Relaxed structures from a DFT study of HNMe2 adsorbed on chlorinated rutile TiO2(110), with 2.6 terminal Cl and 2.6 bridging Cl per nm²

They can include metastable forms and reference structures, such as a clean host or a free molecule. Learned potentials proposed many of the starting structures, and made any amorphous part.

A slab (C2Cl6H19NO75Ti36), relaxed in r2SCAN+rVV10 with the first 54 atoms held:
139
Lattice="10.9719 0 0 3.3121 10.4601 0 0 0 32" pbc="T T F"
H 0.694 0.504 5
H 3.074 2.247 5
H 5.455 3.991 5
H 7.835 5.734 5
H 10.216 7.477 5
H 12.597 9.221 5
H 6.2 1.511 5.433
O 2.484 1.582 5.391
O 4.865 3.325 5.391
H 8.581 3.255 5.433
H 10.962 4.998 5.433
O 7.245 5.068 5.391
H 2.371 6.741 5.433
O 9.626 6.812 5.391
H 4.751 8.485 5.433
O 12.007 8.555 5.391
H 7.132 10.228 5.433
O 3.415 10.299 5.391
O 6.676 0.872 6.001
O 9.057 2.615 6.001
O 11.438 4.358 6.001
O 2.846 6.102 6.001
O 5.227 7.845 6.001
O 7.608 9.588 6.001
Ti 0 0 7.27
Ti 5.486 0 7.27
O 9.032 0.152 7.27
O 4.321 1.591 7.27
Ti 2.381 1.743 7.27
Ti 7.867 1.743 7.27
O 11.413 1.895 7.27
O 6.701 3.335 7.27
Ti 4.761 3.487 7.27
Ti 10.247 3.487 7.27
O 2.821 3.639 7.27
O 9.082 5.078 7.27
Ti 1.656 5.23 7.27
Ti 7.142 5.23 7.27
O 5.202 5.382 7.27
O 11.463 6.821 7.27
Ti 4.037 6.973 7.27
Ti 9.523 6.973 7.27
O 7.583 7.125 7.27
O 2.871 8.565 7.27
Ti 6.417 8.717 7.27
Ti 11.903 8.717 7.27
O 9.963 8.869 7.27
O 5.252 10.308 7.27
O 6.676 0.872 8.538
O 9.057 2.615 8.538
O 11.438 4.358 8.538
O 2.846 6.102 8.538
O 5.227 7.845 8.538
O 7.608 9.588 8.538
O 2.415 1.746 9.295
O 4.763 3.458 9.291
O 7.165 5.223 9.271
O 9.56 6.981 9.296
O 11.901 8.704 9.292
O 3.33 10.454 9.273
Ti 5.906 4.315 10.441
Ti 8.386 6.131 10.444
Ti 13.08 9.559 10.41
O 8.625 0.714 10.537
Ti 1.279 0.911 10.463
O 10.996 2.453 10.533
Ti 9.075 2.62 10.542
O 7.136 2.752 10.539
O 2.416 4.203 10.538
O 9.506 4.492 10.538
O 4.801 5.947 10.524
Ti 2.855 6.099 10.539
O 11.892 6.245 10.534
O 7.182 7.69 10.53
O 3.301 7.991 10.523
Ti 7.619 9.582 10.52
O 5.688 9.733 10.533
Ti 6.689 0.863 10.566
O 4.762 1.01 10.566
Ti 11.463 4.352 10.583
Ti 5.235 7.838 10.635
O 9.564 9.442 10.556
Ti 3.591 2.615 10.732
Ti 10.718 7.821 10.694
O 2.376 1.718 11.84
O 4.798 3.497 11.832
O 7.172 5.208 11.757
O 9.527 6.968 11.838
O 3.31 10.453 11.772
O 11.944 8.709 11.852
O 11.461 4.368 12.498
O 2.842 6.107 12.483
O 5.224 7.85 12.531
O 7.61 9.578 12.504
O 6.707 0.879 12.581
O 9.064 2.598 12.563
Ti 0.006 0.008 13.531
Ti 7.164 5.221 13.515
Ti 7.897 1.75 13.673
O 11.398 1.87 13.828
O 6.739 3.341 13.832
O 2.849 3.591 13.846
Ti 10.396 3.597 13.85
O 9.08 5.088 13.815
O 5.261 5.393 13.766
Ti 3.966 6.872 13.77
O 7.551 7.091 13.771
Ti 6.464 8.749 13.803
Ti 11.945 8.682 13.828
O 5.212 10.278 13.816
O 9.058 0.159 13.873
O 4.339 1.598 13.873
Ti 1.713 5.207 13.937
O 11.454 6.847 13.919
O 2.902 8.59 13.86
O 10.001 8.875 13.865
Ti 8.693 10.387 13.87
Ti 2.373 1.726 14.021
Ti 4.797 3.492 14.007
Ti 9.499 6.985 13.981
O 11.481 4.371 15.028
O 2.909 6.058 14.983
O 7.583 9.559 14.99
Cl 9.064 2.731 15.643
Cl 6.651 0.818 15.67
Cl 5.254 7.8 15.658
N 12.097 8.777 16.103
H 9.418 0.337 16.238
Cl 2.245 1.599 16.238
Cl 4.879 3.708 16.218
Cl 9.242 6.987 16.221
H 11.143 9.074 16.312
H 3.059 9.571 16.331
H 11.815 6.697 16.48
C 13.007 9.822 16.619
H 2.446 7.334 16.87
C 12.352 7.543 16.89
H 12.973 9.851 17.712
H 12.034 7.701 17.924
